Relaxed structures: Au3Tc on amorphous ZrO2

The learned potential PET-MAD made the oxide and the electrode by melting and quenching. DFT then relaxed the atoms toward forces of 0.1 eV/Å.

A periodic stack of oxide and electrode (Au56O84Tc18Zr42), relaxed in r2SCAN:
200
Lattice="10.5 0 0 0 10.5 0 0 0 27.3946" pbc="T T T"
Zr 3.836 3.445 0.105
Zr 1.52 6.846 0.278
Zr 9.818 10.241 0.603
O 8.467 8.542 0.71
Zr 10.45 3.246 0.827
Zr 7.186 1.949 0.968
O 0.906 5.114 1.078
O 0.662 8.636 1.113
O 0.664 1.28 1.214
O 3.988 1.404 1.23
O 5.675 3.647 1.207
O 5.484 9.022 1.202
O 8.407 3.71 1.37
O 8.115 0.268 1.734
Zr 7.155 5.334 1.796
O 5.285 6.517 1.814
O 2.992 3.527 2.038
O 2.528 6.959 2.146
O 3.021 9.702 2.058
Zr 2.329 1.122 2.428
Zr 7.522 8.878 2.399
Zr 4.266 8.121 2.684
O 8.028 6.842 2.845
O 0.319 3.408 2.906
O 6.356 1.818 2.962
Zr 1.751 4.985 3.107
Zr 1.181 8.501 3.113
Zr 4.811 3.3 3.239
O 9.345 8.973 3.406
O 0.427 6.603 3.536
O 1.043 0.019 3.628
O 6.422 4.684 3.635
O 5.921 8.689 3.84
O 9.023 1.585 4.016
O 3.37 1.813 4.046
O 3.663 4.961 4.041
O 2.926 8.31 4.297
Zr 9.276 7.121 4.612
Zr 7.079 1.537 4.878
Zr 10.013 3.262 4.874
O 1.338 4.35 5.03
O 9.046 5.168 5.026
Zr 10.016 0.08 5.054
O 5.42 2.92 5.215
O 0.357 8.549 5.412
O 7.999 10.169 5.501
Zr 6.909 4.866 5.571
O 7.433 7.114 5.659
O 5.556 0.359 5.778
O 7.966 3.092 5.832
Zr 6.289 8.849 5.877
Zr 3.82 1.421 5.977
O 0.173 1.716 5.961
Zr 3.242 4.849 6.034
Zr 2.51 8.456 6.25
O 5.188 5.354 6.464
O 4.522 8.35 6.497
O 2.564 10.481 6.511
O 2.325 6.477 6.708
O 3.135 3.047 6.921
Au 7.459 7.188 8.738
Au 7.412 1.927 8.806
Au 9.996 8.547 8.804
Au 7.452 9.81 8.772
Au 10.026 3.297 8.867
Au 7.488 4.545 8.908
Au 4.968 5.71 8.873
Au 9.964 0.673 9.007
Au 2.172 5.864 9.006
Au 2.197 0.61 9.09
Au 2.336 3.231 9.127
Au 9.946 5.915 9.064
Au 4.955 0.628 9.219
Au 4.943 8.424 9.154
Au 2.167 8.491 9.271
Au 5.022 3.23 10.031
Au 3.861 5.929 11.404
Au 6.526 6.366 11.376
Au 8.872 7.888 11.408
Au 10.392 2.533 11.541
Au 1.109 5.856 11.544
Au 8.814 0.242 11.563
Au 6.385 9.517 11.597
Au 7.224 2.647 11.681
Au 3.699 8.749 11.654
Tc 2.378 0.908 11.782
Tc 2.602 3.348 11.751
Au 8.981 5.067 11.839
Au 0.859 8.918 11.788
Tc 4.622 1.155 12.088
Tc 4.846 3.563 12.856
Au 0.031 0.235 13.779
Au 8.906 2.776 13.844
Tc 2.841 5.018 13.792
Au 7.009 5.038 13.81
Tc 1.933 7.382 13.79
Au 7.379 7.958 13.757
Tc 1.681 2.409 13.86
Tc 10.082 7.041 13.872
Au 4.728 7.112 13.916
Tc 2.683 9.881 13.919
Tc 4.945 10.12 13.867
Tc 0.354 4.74 13.991
Au 7.696 0.236 14.189
Tc 4.105 2.177 14.609
Tc 4.695 4.484 15.415
Au 6.958 2.754 15.751
Tc 8.852 4.9 15.85
Au 1.063 8.836 15.941
Tc 2.864 6.322 15.968
Au 8.892 8.174 16.046
Tc 10.46 3.073 16.059
Tc 2.206 3.814 16.081
Tc 0.407 6.111 16.143
Au 6.448 6.715 16.056
Au 2.137 0.902 16.169
Au 3.954 8.846 16.191
Au 5.764 0.395 16.273
Au 9.57 0.484 16.302
Au 4.344 2.816 17.613
Au 4.854 5.775 18.073
Au 7.236 4.111 18.165
Au 9.967 4.693 18.448
Au 7.907 6.886 18.385
Au 5.754 8.694 18.407
Au 1.479 2.48 18.496
Au 2.171 5.26 18.548
Au 0.137 7.585 18.509
Au 3.562 0.276 18.64
Au 9.155 1.959 18.624
Au 2.922 8.01 18.594
Au 8.445 9.662 18.599
Au 0.778 10.282 18.704
Au 6.3 1.095 18.765
O 7.057 4.152 20.445
O 5.154 6.273 20.688
O 5.989 1.237 21.009
O 2.327 5.623 21.135
O 8.878 6.245 21.079
O 3.902 3.063 21.179
Zr 7.029 7.222 21.225
O 1.619 8.077 21.34
O 7.517 9.134 21.32
O 8.673 2.178 21.362
Zr 0.397 6.432 21.388
O 0.239 4.286 21.611
Zr 5.435 4.333 21.558
Zr 1.334 10.122 21.692
Zr 8.66 4.107 21.78
Zr 3.61 7.295 21.798
O 3.467 9.738 21.797
O 1.943 1.555 21.861
Zr 7.642 0.583 21.968
Zr 4.212 1.079 21.978
O 9.842 10.228 22.137
Zr 2.191 3.746 22.176
O 5.527 7.897 22.548
O 6.954 5.557 22.643
O 3.962 5.127 22.887
O 6.153 3.253 23.257
O 0.143 6.629 23.298
O 5.878 0.354 23.41
O 3.665 1.903 23.788
O 9.01 4.03 23.829
O 3.24 7.468 23.757
O 1.287 9.672 23.782
O 8.263 1.058 24.002
O 1.819 4.135 24.186
Zr 5.965 8.9 24.211
Zr 9.744 10.121 24.163
O 8.049 8.829 24.278
Zr 6.688 4.935 24.595
O 0.202 1.408 24.834
Zr 3.397 5.515 24.82
Zr 5.575 1.974 24.911
Zr 10.319 5.581 24.979
O 8.293 6.145 25.004
O 5.332 6.441 25.09
O 4.317 9.701 25.147
Zr 2.511 8.773 25.159
Zr 2.149 1.792 25.294
Zr 9.026 2.552 25.254
O 4.722 3.948 25.426
O 1.772 6.667 25.581
O 7.125 3.177 25.741
O 9.785 9.488 26.133
O 4.039 1.744 26.24
Zr 8.343 7.808 26.226
O 6.349 8.471 26.2
O 2.215 0.013 26.326
O 10.074 3.976 26.269
O 10.12 6.786 26.642
O 6.191 0.916 26.9
O 1.917 2.996 26.881
O 3.578 5.534 27.078
O 3.37 8.205 27.061
O 9.049 1.678 27.214
Zr 5.205 7.052 27.208
O 7.086 6.191 27.347
Zr 4.28 10.342 27.346

A periodic stack of oxide and electrode (Au56O84Tc18Zr42), relaxed in r2SCAN:
200
Lattice="10.5 0 0 0 10.5 0 0 0 27.6757" pbc="T T T"
Zr 2.229 3.216 0.237
O 5.966 9.774 0.311
Zr 7.228 1.029 0.414
Zr 6.841 5.739 0.386
O 3.114 1.323 0.551
Zr 9.477 3.323 0.64
O 0.74 4.645 0.897
O 2.88 6.443 1.288
O 0.153 7.25 1.42
Zr 9.122 8.82 1.393
O 8.714 5.151 1.537
O 0.354 2.166 1.552
O 7.824 2.759 1.668
Zr 2.069 8.471 1.719
O 5.81 1.224 2.045
O 3.44 3.415 2.025
O 5.924 5.072 2.075
O 0.436 9.707 2.058
O 8.465 0.198 2.234
O 3.505 9.829 2.421
Zr 3.873 1.438 2.546
O 7.99 7.789 2.604
Zr 3.831 5.305 2.739
Zr 0.15 5.681 2.777
Zr 10.468 0.912 3.083
Zr 7.505 4.27 3.174
O 1.965 1.419 3.563
O 2.374 7.827 3.599
O 1.864 5.028 3.726
O 4.761 6.868 3.715
O 6.063 9.564 3.686
Zr 7.102 0.848 3.78
O 6.366 2.905 4.04
O 9.415 4.625 3.99
O 8.957 1.956 4.105
Zr 4.225 8.885 4.21
O 10.384 7.045 4.318
Zr 7.272 8.066 4.461
O 4.321 1.005 4.561
O 4.199 4.351 4.645
O 7.182 5.843 4.683
O 8.32 9.809 4.76
O 0.345 0.137 5.083
Zr 2.302 0.927 5.463
Zr 1.596 7.439 5.498
O 2.859 9.425 5.597
Zr 2.22 4.292 5.67
Zr 5.167 6.008 5.701
O 5.58 8.004 5.746
O 0.842 2.724 5.763
Zr 5.308 2.73 5.826
Zr 9.216 5.772 5.783
O 6.929 1.437 5.946
Zr 9.377 2.323 6.057
O 3.163 6.234 6.117
O 0.705 5.563 6.236
O 8.465 7.647 6.196
Zr 9.559 9.495 6.336
O 3.285 2.567 6.372
O 8.715 4.053 6.639
O 5.725 4.403 6.767
O 0.624 8.444 6.838
O 9.379 0.75 7.282
Au 6.426 0.616 7.926
Au 2.486 2.332 9.081
Au 8.283 8.003 9.1
Au 2.608 7.728 9.248
Au 2.531 5.006 9.299
Au 0.112 6.394 9.322
Au 5.464 7.833 9.309
Au 1.625 10.265 9.415
Au 4.27 10.307 9.441
Au 9.388 0.292 9.459
Au 10.477 3.675 9.472
Au 5.351 5.12 9.499
Au 5.163 2.414 9.749
Au 7.908 2.606 9.808
Au 8.085 5.343 9.907
Au 6.846 10.223 10.456
Au 10.361 8.613 10.887
Au 0.947 1.769 11.262
Au 3.93 6.613 11.442
Au 7.299 7.589 11.662
Au 3.536 3.736 11.755
Au 6.344 3.948 12.048
Tc 9.106 0.417 12.089
Au 3.254 9.431 12.098
Au 0.832 4.396 12.317
Tc 8.846 2.832 12.393
Au 5.276 0.86 12.516
Au 1.408 7.157 12.537
Au 8.786 5.579 12.825
Tc 0.722 9.927 13.145
Au 2.77 1.541 13.349
Tc 7.443 9.871 13.361
Au 5.365 8.055 13.481
Tc 9.315 8.285 13.509
Tc 0.11 1.947 13.862
Tc 7.348 1.89 13.91
Au 3.416 5.556 13.91
Au 6.42 5.592 14.313
Au 4.853 3.031 14.37
Tc 2.747 8.186 14.703
Tc 9.458 0.077 14.845
Au 0.342 5.792 14.768
Au 8.873 3.908 15.136
Au 4.661 10.079 15.334
Tc 0.429 8.415 15.391
Au 2.073 3.425 15.527
Au 1.833 0.358 15.682
Tc 4.851 7.273 16.049
Au 8.115 7.829 15.953
Au 7.169 10.473 16.214
Tc 4.474 4.841 16.42
Tc 2.56 6.252 16.426
Au 6.769 2.715 16.477
Au 10.192 2.02 16.676
Au 4.09 1.769 16.859
Au 7.087 5.486 16.978
Tc 2.895 8.836 17.107
Tc 9.796 9.771 17.164
Au 0.29 4.797 17.348
Tc 5.815 8.634 17.742
Au 0.746 7.676 18.22
Au 8.516 3.563 18.648
Au 2.834 4.354 18.564
Tc 8.041 8.901 18.64
Tc 4.164 9.971 18.741
Au 1.358 0.057 18.776
Au 6.44 0.911 18.835
Au 5.598 3.763 18.861
Au 8.98 6.341 18.856
Au 3.677 6.905 18.915
Au 0.667 2.772 19.25
Au 9.142 0.892 19.276
Au 6.262 6.571 19.421
Au 3.3 1.946 19.565
O 7.99 8.792 20.634
O 4.259 9.642 20.666
O 0.777 5.445 20.79
Zr 2.368 6.448 21.343
O 1.393 8.354 21.309
O 5.689 3.267 21.39
O 8.774 3.371 21.515
Zr 9.834 8.393 21.489
Zr 6.165 9.266 21.497
O 9.804 10.382 21.74
O 9.025 6.458 22.123
Zr 10.093 4.672 22.171
Zr 2.802 9.67 22.202
Zr 3.956 2.976 22.279
O 3.128 4.804 22.356
O 7.012 0.287 22.544
O 3.548 7.675 22.528
O 2.786 1.274 22.593
O 6.413 7.696 22.707
Zr 7.192 3.258 22.768
O 4.725 9.767 23.208
O 1.18 6.361 23.323
Zr 8.952 0.116 23.514
O 9.619 8.621 23.53
O 0.691 3.603 23.693
O 5.436 2.384 23.792
O 8.767 4.455 23.882
O 6.344 4.802 23.854
Zr 7.98 6.407 23.916
O 1.667 9.766 23.893
O 7.995 1.98 24.204
Zr 4.81 7.753 24.164
O 3.258 3.203 24.387
Zr 2.149 4.929 24.389
Zr 5.888 0.487 24.508
O 10.389 1.123 24.535
Zr 1.942 1.423 24.515
Zr 0.878 8.002 24.782
O 4.16 5.741 24.987
O 7.56 9.884 24.971
Zr 9.576 2.955 25.19
O 9.522 6.719 25.187
O 6.626 7.162 25.19
O 2.954 7.835 25.234
Zr 5.161 3.938 25.368
O 3.466 0.697 25.496
O 5.173 9.247 25.629
O 1.513 5.881 26.098
O 1.169 2.703 26.227
O 5.862 1.371 26.473
O 9.469 4.483 26.587
Zr 6.99 8.668 26.566
O 0.431 8.252 26.68
O 6.532 4.34 26.751
O 8.743 2.033 26.94
Zr 3.441 6.663 26.914
O 3.622 4.323 26.984
Zr 10.224 6.332 27.12
Zr 4.167 10.37 27.198
O 5.396 6.972 27.481
O 8.413 9.877 27.501
O 8.247 7.255 27.603
O 3.102 8.69 27.663

A periodic stack of oxide and electrode (Au56O84Tc18Zr42), relaxed in r2SCAN:
200
Lattice="10.5 0 0 0 10.5 0 0 0 27.5629" pbc="T T T"
Zr 3.989 0.625 0.136
O 2.388 2.155 0.147
O 4.952 5.412 0.124
Zr 6.973 9.428 0.115
O 8.96 3.188 0.235
Zr 7.081 2.142 0.258
Zr 3.261 4.13 0.29
O 4.969 2.56 0.476
O 0.964 8.144 0.473
O 0.229 0.756 0.762
O 8.941 8.712 0.833
O 8.164 0.521 0.892
O 2.232 5.746 1.091
O 7.256 5.954 1.127
O 2.567 10.173 1.082
O 5.717 0.21 1.246
O 10.03 5.783 1.595
Zr 5.288 6.697 1.647
O 0.734 3.324 1.705
O 3.948 8.139 1.867
O 6.584 8.332 2.006
Zr 1.772 1.506 2.148
O 7.071 2.974 2.139
Zr 1.932 8.538 2.232
Zr 9.153 3.731 2.27
O 3.38 3.764 2.375
Zr 8.513 7.093 2.402
Zr 9.407 10.392 2.436
O 3.791 1.154 2.513
Zr 5.19 2.571 2.889
Zr 1.649 4.893 2.948
Zr 4.945 9.772 3.013
O 0.954 10.317 3.052
O 9.537 1.877 3.164
O 10 8.372 3.156
O 8.167 5.17 3.325
O 5.287 6.058 3.485
O 1.805 6.89 3.561
O 5.922 0.859 3.888
O 3.154 9.427 3.891
O 10.383 4.27 4.049
O 8.35 10.091 4.114
O 1.739 2.042 4.203
O 8.035 7.292 4.507
O 5.028 3.268 4.745
O 5.697 8.909 4.8
O 2.394 4.823 4.891
Zr 1.935 10.488 5.121
Zr 10.228 2.385 5.203
Zr 8.788 5.359 5.211
Zr 5.723 6.892 5.187
Zr 9.609 8.665 5.285
Zr 6.924 10.391 5.508
O 10.421 0.389 5.586
Zr 2.002 6.747 5.598
O 8.49 3.372 5.775
O 10.272 6.604 5.804
O 1.229 8.664 5.754
Zr 2.922 3.019 5.86
O 3.933 6.965 5.995
O 6.827 5.411 6.076
O 3.189 1.019 6.207
Zr 6.212 3.385 6.402
O 1.039 3.049 6.545
O 8.145 9.153 6.544
O 6.626 1.479 6.64
O 4.349 3.61 7.141
Au 2.128 6.079 8.753
Au 9.986 6.127 8.764
Au 0.92 0.79 9.014
Au 3.571 0.826 8.982
Au 8.761 0.942 9.135
Au 8.761 3.665 9.056
Au 4.76 6.199 9.075
Au 7.373 6.263 9.088
Au 0.819 8.57 9.135
Au 8.697 8.721 9.135
Au 0.855 3.491 9.308
Au 3.54 3.589 9.345
Au 3.446 8.633 9.255
Au 6.074 8.754 9.389
Au 6.19 3.745 9.48
Au 6.142 0.965 9.601
Au 0.538 5.665 11.306
Tc 10.051 9.916 11.312
Tc 10.472 1.555 11.474
Au 7.827 2.365 11.543
Au 3.351 5.87 11.496
Au 2.652 0.614 11.552
Au 8.243 5.462 11.622
Au 2.233 3.363 11.822
Au 1.885 8.213 11.814
Au 5.006 2.977 11.917
Au 5.147 8.108 12.029
Au 5.408 0.318 12.258
Au 7.722 9.272 12.598
Au 5.751 5.528 12.756
Au 9.891 3.764 13.115
Au 9.707 7.423 13.063
Tc 0.633 9.953 13.518
Tc 3.226 9.596 13.746
Tc 1.347 1.827 13.843
Tc 1.492 5.653 13.83
Au 9.04 1.136 13.878
Au 6.74 2.699 14.046
Tc 3.582 7.028 14.028
Au 3.737 4.021 14.235
Au 7.904 5.431 14.417
Tc 4.181 1.292 14.563
Au 5.775 8.945 14.739
Tc 1.432 8.026 14.774
Tc 0.965 3.682 15.426
Au 9.256 9.22 15.368
Tc 2.167 0.294 15.727
Tc 9.098 3.411 15.845
Au 5.64 6.209 15.758
Au 10.119 6.145 15.883
Tc 7.274 0.778 15.963
Tc 3.34 8.721 16.197
Au 2.802 5.765 16.268
Au 5.689 3.343 16.418
Tc 5.013 0.481 16.495
Au 3.015 2.575 16.82
Au 7.182 8.672 17.067
Tc 7.786 4.913 17.277
Au 0.358 1.81 17.44
Au 0.797 8.185 17.434
Tc 8.074 2.042 17.61
Au 1.412 4.468 18.231
Au 9.394 10.057 18.185
Au 2.202 10.374 18.422
Au 8.985 7.023 18.475
Au 4.148 4.415 18.555
Au 6.022 6.573 18.648
Au 4.834 9.076 18.588
Au 3.067 7.017 18.671
Au 4.549 1.479 18.895
Tc 6.748 3.703 18.973
Au 9.461 4.271 19.22
Au 7.023 0.262 19.37
Au 9.452 1.683 20.125
O 1.116 6.132 20.534
O 1.948 9.713 20.818
O 6.486 3.87 20.969
O 4.255 1.225 21.101
O 3.512 4.344 21.081
O 9.488 8.425 21.18
O 6.004 9.442 21.269
Zr 3.926 9.71 21.403
Zr 2.692 6.021 21.744
Zr 0.224 10.148 21.68
Zr 10.211 6.612 21.824
Zr 4.65 2.995 21.867
O 9.161 4.796 21.927
O 3.931 7.648 21.998
O 6.446 6.642 22.079
Zr 7.554 8.631 22.125
O 0.997 1.485 22.479
Zr 10.282 3.08 22.528
Zr 7.283 4.937 22.651
O 1.137 4.569 22.926
O 1.258 7.213 22.943
O 8.641 10.166 23.004
O 8.71 7.064 23.283
O 3.629 10.233 23.329
O 5.859 3.718 23.437
O 0.939 9.746 23.489
O 3.487 2.622 23.57
O 3.613 5.551 23.604
O 8.759 2.631 23.695
Zr 5.063 6.928 23.7
O 6.131 1.063 23.896
O 6.499 8.624 23.997
Zr 2.094 0.954 24.2
Zr 8.131 0.868 24.533
Zr 2.167 4.454 24.749
O 6.703 5.91 24.651
Zr 1.77 8.208 24.697
O 3.884 8.143 24.784
Zr 5.076 9.942 24.875
O 1.156 2.592 25.012
Zr 5.188 2.649 25.044
Zr 8.329 7.556 25.211
O 3.894 1.058 25.601
O 1.814 6.346 25.572
O 10.384 7.966 25.701
O 1.631 10.034 25.821
O 9.725 1.1 25.924
O 3.794 3.934 25.854
O 8.368 9.518 25.879
O 6.729 3.486 26.189
O 6.62 0.819 26.257
O 8.972 5.933 26.372
O 6.81 7.555 26.655
O 1.199 4.35 26.765
Zr 6.94 5.441 26.786
O 4.949 9.457 26.81
Zr 10.272 9.738 26.873
Zr 0.304 2.486 27.05
Zr 0.449 6.305 27.279

A periodic stack of oxide and electrode (Au56O84Tc18Zr42), relaxed in r2SCAN:
200
Lattice="10.5 0 0 0 10.5 0 0 0 27.2097" pbc="T T T"
Zr 7.719 5.102 0.046
Zr 0.136 7.191 0.006
O 8.463 2.932 0.11
O 5.853 3.639 0.071
Zr 7.166 8.492 0.116
Zr 3.405 9.59 0.076
O 2.366 5.595 0.195
O 7.932 10.383 0.215
Zr 6.602 1.532 0.261
Zr 4.274 4.998 0.558
O 10.251 1.194 0.969
O 8.462 7.069 1.065
O 0.372 3.684 1.15
O 10.411 8.963 1.339
O 2.512 0.466 1.36
O 3.452 8.278 1.519
O 5.162 1.024 1.679
O 3.241 3.639 1.706
O 0.382 6.443 1.93
O 6.096 8.751 1.871
O 7.914 4.479 2.026
O 5.278 5.906 2.045
O 7.504 1.629 2.186
Zr 9.179 2.757 2.171
Zr 1.495 4.78 2.429
Zr 0.836 0.053 2.486
Zr 3.698 1.904 2.778
Zr 9.43 7.636 2.966
Zr 4.601 7.708 3.036
Zr 6.603 10.448 3.083
O 8.418 9.422 3.23
Zr 6.561 4.934 3.445
O 10.027 1.325 3.533
O 2.801 6.245 3.47
O 10.286 3.922 3.603
O 5.113 3.438 3.721
O 2.079 1.144 3.782
O 7.902 6.525 3.955
O 0.401 9.072 3.979
O 4.902 0.874 4.221
O 2.345 3.682 4.209
O 3.329 8.719 4.392
O 5.877 8.893 4.394
O 10.452 6.56 4.575
O 5.345 6.191 4.677
O 7.515 0.864 4.804
O 7.576 3.778 4.82
Zr 0.722 2.456 4.925
Zr 1.783 7.481 4.861
Zr 9.2 10.291 5.06
Zr 3.759 4.852 5.163
Zr 5.998 2.301 5.406
Zr 9.217 5.056 5.365
Zr 6.952 7.479 5.808
Zr 4.567 9.787 5.863
O 0.038 0.918 6.042
O 8.438 8.752 5.995
O 2.576 6.108 6.115
O 10.458 3.811 6.227
O 4.803 3.655 6.324
O 8 5.985 6.609
O 5.518 0.828 6.681
O 5.446 8.328 6.864
Au 2.129 0.229 7.201
Au 2.2 8.087 7.607
Au 1.966 2.392 8.81
Au 0.18 9.519 8.808
Au 6.763 1.221 8.867
Au 9.496 1.54 8.926
Au 10.274 4.196 8.859
Au 4.643 3.094 9.134
Au 2.465 5.133 9.149
Au 3.967 0.352 9.24
Au 7.504 3.85 9.197
Au 0.157 6.865 9.348
Au 5.562 8.468 9.303
Au 5.173 5.759 9.535
Au 7.804 6.583 9.472
Au 8.127 9.355 9.478
Au 3.074 7.762 10.205
Au 0.929 0.689 10.876
Au 5.963 10.457 11.196
Au 9.326 5.045 11.324
Au 6.261 2.67 11.491
Au 1.336 3.306 11.454
Au 9.064 2.203 11.65
Au 3.905 4.272 11.695
Tc 1.607 5.993 11.748
Au 0.734 8.604 11.694
Au 3.233 10.044 11.915
Au 8.509 7.756 12.02
Au 5.667 7.926 12.206
Tc 6.481 5.328 12.255
Au 7.951 0.061 13.08
Tc 3.086 7.516 13.172
Tc 0.179 6.238 13.527
Au 0.226 0.874 13.577
Au 5.141 0.509 13.745
Au 2.832 2.238 13.662
Tc 8.153 5.186 13.805
Tc 7.668 2.849 13.936
Tc 5.427 3.573 13.85
Au 10.477 3.567 13.859
Tc 2.563 5.17 14.014
Tc 4.948 6.107 14.121
Au 9.954 8.808 14.201
Tc 2.316 9.941 14.51
Au 7.251 7.779 14.622
Tc 1.813 7.484 15.135
Au 4.706 8.605 15.381
Au 8.059 10.157 15.857
Au 6.205 1.69 16.019
Au 3.838 3.651 16.012
Tc 3.548 0.729 16.061
Au 6.967 4.514 16.112
Au 0.911 4.666 16.147
Au 9.515 6.849 16.093
Tc 1.323 1.854 16.213
Au 9.078 2.313 16.172
Tc 0.41 10.284 16.257
Au 3.649 6.346 16.79
Tc 2.371 9.132 17.013
Au 6.605 6.95 17.235
Tc 9.122 4.942 17.925
Au 5.145 9.902 17.935
Tc 0.145 3.131 18.396
Au 5.408 4.778 18.417
Au 1.169 6.296 18.364
Au 10.431 8.681 18.406
Au 4.947 2.084 18.46
Au 2.737 4.009 18.538
Au 7.71 9.046 18.486
Au 9.294 0.766 18.612
Au 2.352 1.159 18.579
Au 7.574 2.946 18.664
Au 3.397 8.018 19.123
Tc 8.715 6.536 19.321
O 0.253 3.025 20.468
O 7.203 6.001 20.683
O 2.95 0.87 20.817
O 0.465 9.806 20.753
O 6.883 1.852 21.038
O 9.833 6.417 21.024
Zr 7.728 0.062 21.086
O 4.512 7.42 21.104
O 6.054 9.428 21.082
Zr 0.717 1.194 21.266
Zr 7.007 3.871 21.354
O 4.985 4.11 21.359
O 2.462 4.098 21.521
O 1.776 6.508 21.514
Zr 0.48 4.794 21.579
Zr 0.417 8.088 21.672
Zr 4.046 9.623 21.696
Zr 3.727 2.533 21.895
Zr 6.603 7.459 21.867
O 8.472 8.699 21.923
Zr 3.698 5.791 21.965
O 9.347 1.06 22.166
O 8.805 4.188 22.376
O 2.355 8.944 22.521
O 1.751 1.801 22.913
O 4.448 0.822 22.956
O 5.59 6.07 23.079
O 6.616 3.047 23.273
O 7.194 10.489 23.313
O 4.976 8.729 23.46
O 0.556 5.037 23.612
O 0.112 8.507 23.644
O 8.033 6.882 23.672
Zr 8.28 1.785 23.797
O 3.718 3.448 23.781
O 3.162 6.565 23.821
Zr 8.578 8.913 24.059
Zr 9.016 5.154 24.213
Zr 2.165 8.421 24.522
Zr 5.444 10.447 24.662
Zr 2.548 1.736 24.787
O 9.461 3.077 24.783
O 9.16 0.21 24.943
Zr 5.279 7.045 24.902
Zr 5.533 3.432 24.96
O 3.142 10.224 25.071
Zr 2.257 5.268 25.19
O 6.725 8.686 25.23
O 7.256 4.682 25.262
O 6.8 1.615 25.366
O 1.104 6.839 25.442
O 4.386 1.866 25.692
O 1.759 3.427 25.745
O 4.366 5.127 25.661
O 0.88 1.12 25.867
O 3.77 7.909 25.907
O 9.185 8.336 26.143
O 9.572 5.403 26.357
O 1.337 9.023 26.514
Zr 10.46 2.817 26.556
O 5.344 10.115 26.747
Zr 10.056 10.205 26.718
O 6.26 6.614 26.783
